Relaxed structures: MgCd3Te4

The amount of Bi in MgCd3Te4 was varied, by putting it in place of one Cd atom (site 1 of 2) in cells of 32 and 16 atoms. In each cell the atoms and the lattice relaxed.

Bi substituting for Cd (site 1 of 2) in MgCd3Te4 (Amm2), 8.33% Bi, spin-polarized, relaxed in r2SCAN:
{"group": "Cmm2", "cell": {"a": 9.268, "b": 18.454, "c": 13.309}, "sites": [["Bi", "2a", 0, 0, 0.4652], ["Cd", "2b", 0, 0.5, 0.5101], ["Cd", "4e", 0, 0.2452, 0.9994], ["Cd", "8f", 0.2442, 0.3679, 0.2464], ["Cd", "8f", 0.2488, 0.3756, 0.7559], ["Mg", "2a", 0, 0, 0.0027], ["Mg", "2b", 0, 0.5, 0.0022], ["Mg", "4e", 0, 0.2475, 0.5068], ["Te", "4c", 0.25, 0.25, 0.3837], ["Te", "4c", 0.25, 0.25, 0.8785], ["Te", "4d", 0.2192, 0.5, 0.3563], ["Te", "4d", 0.2494, 0.5, 0.8831], ["Te", "4e", 0, 0.123, 0.1285], ["Te", "4e", 0, 0.1279, 0.6362], ["Te", "4e", 0, 0.3723, 0.1186], ["Te", "4e", 0, 0.3734, 0.6282]]}

Bi substituting for Cd (site 1 of 2) in MgCd3Te4 (Amm2), 8.33% Bi, spin-polarized, relaxed in PBEsol (doubtful):
{"group": "Cmm2", "cell": {"a": 9.274, "b": 18.458, "c": 12.981}, "sites": [["Bi", "2a", 0, 0, 0.4868], ["Cd", "2b", 0, 0.5, 0.512], ["Cd", "4e", 0, 0.2475, 0.0015], ["Cd", "8f", 0.2477, 0.3717, 0.2468], ["Cd", "8f", 0.2487, 0.3742, 0.7545], ["Mg", "2a", 0, 0, 0.0001], ["Mg", "2b", 0, 0.5, 0.9991], ["Mg", "4e", 0, 0.2532, 0.4991], ["Te", "4c", 0.25, 0.25, 0.3778], ["Te", "4c", 0.25, 0.25, 0.8795], ["Te", "4d", 0.2255, 0.5, 0.3662], ["Te", "4d", 0.2495, 0, 0.8781], ["Te", "4e", 0, 0.123, 0.127], ["Te", "4e", 0, 0.1348, 0.6321], ["Te", "4e", 0, 0.3737, 0.6294], ["Te", "4e", 0, 0.3745, 0.1217]]}

Bi substituting for Cd (site 1 of 2) in MgCd3Te4 (Amm2), 16.7% Bi, spin-polarized, relaxed in r2SCAN:
16
Lattice="-4.5812 -4.7163 -6.6522 4.5812 -4.7163 6.6522 -4.5812 4.7163 6.6522" pbc="T T T"
Cd -6.746 -2.417 -3.324
Cd -2.417 -2.417 -3.324
Te -2.438 -4.716 -1.656
Te 0 -7.077 1.49
Te 0 -2.355 1.49
Te -4.581 -1.944 1.875
Cd -2.164 -2.299 3.329
Cd 2.164 -2.299 3.329
Te -2.293 -4.716 4.892
Te 2.293 -4.716 4.892
Te -2.143 0 4.996
Mg 0 -4.716 6.499
Cd -4.581 0 6.47
Bi 0 0 7.35
Te 0 -2.773 8.528
Mg 0 0 13.219

Bi substituting for Cd (site 1 of 2) in MgCd3Te4 (Amm2), 16.7% Bi, spin-polarized, relaxed in PBEsol:
16
Lattice="-4.5383 -4.669 -6.5754 4.5383 -4.669 6.5754 -4.5383 4.669 6.5754" pbc="T T T"
Cd -6.687 -2.405 -3.287
Cd -2.39 -2.405 -3.287
Te -2.432 -4.669 -1.6
Te 0 -7 1.482
Te 0 -2.338 1.482
Te -4.538 -1.894 1.857
Cd -2.148 -2.264 3.288
Cd 2.148 -2.264 3.288
Te -2.29 -4.669 4.796
Te 2.29 -4.669 4.796
Te -2.106 0 4.976
Mg 0 -4.669 6.372
Cd -4.538 0 6.417
Bi 0 0 7.28
Te 0 -2.775 8.433
Mg 0 0 13.068
